Relaxed structures: Zr4Pt2NiPd

Biaxial strain was applied to Zr4Pt2NiPd in the (001) plane. Positive strain is tensile. Indices refer to the conventional cell of the ordered crystal (Pm). The atoms and the rest of the lattice relaxed, so that the only stress is the imposed one.

Zr4Pt2NiPd (Pm), -0.8% biaxial strain in the (001) plane, relaxed in r2SCAN:
{"group": "Pm", "cell": {"a": 5.35, "b": 4.27, "c": 6.458, "beta": 90.2}, "sites": [["Ni", "1a", 0.7046, 0, 0.294], ["Pd", "1b", 0.196, 0.5, 0.7009], ["Pt", "1a", 0.5164, 0, 0.7974], ["Pt", "1b", 0.01, 0.5, 0.2126], ["Zr", "1a", 0.2293, 0, 0.4205], ["Zr", "1a", 0.9993, 0, 0.9364], ["Zr", "1b", 0.5082, 0.5, 0.0765], ["Zr", "1b", 0.7083, 0.5, 0.5617]]}

Zr4Pt2NiPd (Pm), -0.8% biaxial strain in the (001) plane, relaxed in PBEsol:
{"group": "Pm", "cell": {"a": 5.309, "b": 4.255, "c": 6.377, "beta": 90.08}, "sites": [["Ni", "1a", 0.7079, 0, 0.294], ["Pd", "1b", 0.1975, 0.5, 0.7015], ["Pt", "1a", 0.514, 0, 0.7965], ["Pt", "1b", 0.0081, 0.5, 0.2127], ["Zr", "1a", 0.2305, 0, 0.4195], ["Zr", "1a", 0.9972, 0, 0.9349], ["Zr", "1b", 0.5062, 0.5, 0.0767], ["Zr", "1b", 0.7105, 0.5, 0.5641]]}

Zr4Pt2NiPd (Pm), -0.8% biaxial strain in the (001) plane, relaxed in HSE06:
{"group": "Pm", "cell": {"a": 5.307, "b": 4.32, "c": 6.389, "beta": 90.31}, "sites": [["Ni", "1a", 0.2929, 0, 0.2971], ["Pd", "1b", 0.8036, 0.5, 0.7011], ["Pt", "1a", 0.4864, 0, 0.7945], ["Pt", "1b", 0.9894, 0.5, 0.2138], ["Zr", "1a", 0.7739, 0, 0.4205], ["Zr", "1a", 0.9992, 0, 0.9383], ["Zr", "1b", 0.2947, 0.5, 0.5628], ["Zr", "1b", 0.4879, 0.5, 0.0719]]}

Zr4Pt2NiPd (Pm), +0.8% biaxial strain in the (001) plane, relaxed in r2SCAN:
{"group": "Pm", "cell": {"a": 5.436, "b": 4.339, "c": 6.301, "beta": 90.22}, "sites": [["Ni", "1a", 0.2949, 0, 0.2953], ["Pd", "1b", 0.8025, 0.5, 0.7013], ["Pt", "1a", 0.4845, 0, 0.7972], ["Pt", "1b", 0.9906, 0.5, 0.2112], ["Zr", "1a", 0.0036, 0, 0.9338], ["Zr", "1a", 0.7694, 0, 0.419], ["Zr", "1b", 0.2898, 0.5, 0.565], ["Zr", "1b", 0.4927, 0.5, 0.0773]]}

Zr4Pt2NiPd (Pm), +0.8% biaxial strain in the (001) plane, relaxed in PBEsol:
{"group": "Pm", "cell": {"a": 5.394, "b": 4.323, "c": 6.213, "beta": 90.24}, "sites": [["Ni", "1a", 0.291, 0, 0.2959], ["Pd", "1b", 0.8007, 0.5, 0.701], ["Pt", "1a", 0.4873, 0, 0.7972], ["Pt", "1b", 0.9926, 0.5, 0.2108], ["Zr", "1a", 0.0056, 0, 0.9319], ["Zr", "1a", 0.7682, 0, 0.4171], ["Zr", "1b", 0.288, 0.5, 0.5676], ["Zr", "1b", 0.4946, 0.5, 0.0785]]}

Zr4Pt2NiPd (Pm), +0.8% biaxial strain in the (001) plane, relaxed in HSE06:
{"group": "Pm", "cell": {"a": 5.392, "b": 4.39, "c": 6.234, "beta": 90.68}, "sites": [["Ni", "1a", 0.2928, 0, 0.2981], ["Pd", "1b", 0.8026, 0.5, 0.7015], ["Pt", "1a", 0.4873, 0, 0.7944], ["Pt", "1b", 0.9894, 0.5, 0.2127], ["Zr", "1a", 0.001, 0, 0.9356], ["Zr", "1a", 0.773, 0, 0.4184], ["Zr", "1b", 0.2943, 0.5, 0.5662], ["Zr", "1b", 0.4876, 0.5, 0.0731]]}

Zr4Pt2NiPd (Pm), +1.6% biaxial strain in the (001) plane, relaxed in r2SCAN:
{"group": "Pm", "cell": {"a": 5.479, "b": 4.374, "c": 6.226, "beta": 90.37}, "sites": [["Ni", "1a", 0.2945, 0, 0.2961], ["Pd", "1b", 0.8015, 0.5, 0.7009], ["Pt", "1a", 0.4851, 0, 0.7975], ["Pt", "1b", 0.9911, 0.5, 0.2104], ["Zr", "1a", 0.0053, 0, 0.9325], ["Zr", "1a", 0.7681, 0, 0.4179], ["Zr", "1b", 0.2886, 0.5, 0.5666], ["Zr", "1b", 0.4938, 0.5, 0.0781]]}

Zr4Pt2NiPd (Pm), +1.6% biaxial strain in the (001) plane, relaxed in PBEsol:
{"group": "Pm", "cell": {"a": 5.437, "b": 4.358, "c": 6.131, "beta": 90.42}, "sites": [["Ni", "1a", 0.29, 0, 0.2975], ["Pd", "1b", 0.7994, 0.5, 0.7], ["Pt", "1a", 0.4884, 0, 0.7979], ["Pt", "1b", 0.9933, 0.5, 0.2096], ["Zr", "1a", 0.0076, 0, 0.9301], ["Zr", "1a", 0.7668, 0, 0.4154], ["Zr", "1b", 0.2867, 0.5, 0.5697], ["Zr", "1b", 0.4957, 0.5, 0.0798]]}

Zr4Pt2NiPd (Pm), +1.6% biaxial strain in the (001) plane, relaxed in HSE06:
{"group": "Pm", "cell": {"a": 5.435, "b": 4.425, "c": 6.158, "beta": 90.78}, "sites": [["Ni", "1a", 0.2928, 0, 0.2986], ["Pd", "1b", 0.8017, 0.5, 0.7015], ["Pt", "1a", 0.4876, 0, 0.7947], ["Pt", "1b", 0.9898, 0.5, 0.2121], ["Zr", "1a", 0.0021, 0, 0.9341], ["Zr", "1a", 0.7725, 0, 0.417], ["Zr", "1b", 0.2936, 0.5, 0.5682], ["Zr", "1b", 0.4879, 0.5, 0.0739]]}

Zr4Pt2NiPd (Pm), +1.6% biaxial strain in the (001) plane, other dimensions held, relaxed in r2SCAN:
{"group": "Pm", "cell": {"a": 5.479, "b": 4.374, "c": 6.377, "beta": 90.05}, "sites": [["Ni", "1a", 0.2955, 0, 0.2941], ["Pd", "1b", 0.8017, 0.5, 0.7016], ["Pt", "1a", 0.4841, 0, 0.7967], ["Pt", "1b", 0.9912, 0.5, 0.212], ["Zr", "1a", 0.0038, 0, 0.9354], ["Zr", "1a", 0.7692, 0, 0.42], ["Zr", "1b", 0.2896, 0.5, 0.5639], ["Zr", "1b", 0.4929, 0.5, 0.0761]]}

Zr4Pt2NiPd (Pm), +1.6% biaxial strain in the (001) plane, other dimensions held, relaxed in PBEsol:
{"group": "Pm", "cell": {"a": 5.437, "b": 4.358, "c": 6.294, "beta": 90.09}, "sites": [["Ni", "1a", 0.2914, 0, 0.2945], ["Pd", "1b", 0.7999, 0.5, 0.7015], ["Pt", "1a", 0.487, 0, 0.7965], ["Pt", "1b", 0.9933, 0.5, 0.2119], ["Zr", "1a", 0.0056, 0, 0.9337], ["Zr", "1a", 0.7682, 0, 0.4184], ["Zr", "1b", 0.2878, 0.5, 0.5665], ["Zr", "1b", 0.4947, 0.5, 0.0771]]}

Zr4Pt2NiPd (Pm), +1.6% biaxial strain in the (001) plane, other dimensions held, relaxed in HSE06:
{"group": "Pm", "cell": {"a": 5.435, "b": 4.425, "c": 6.312, "beta": 90.53}, "sites": [["Ni", "1a", 0.2926, 0, 0.2973], ["Pd", "1b", 0.8014, 0.5, 0.7016], ["Pt", "1a", 0.4874, 0, 0.7939], ["Pt", "1b", 0.9905, 0.5, 0.2135], ["Zr", "1a", 0.001, 0, 0.9374], ["Zr", "1a", 0.7729, 0, 0.4195], ["Zr", "1b", 0.2943, 0.5, 0.5651], ["Zr", "1b", 0.4878, 0.5, 0.0716]]}
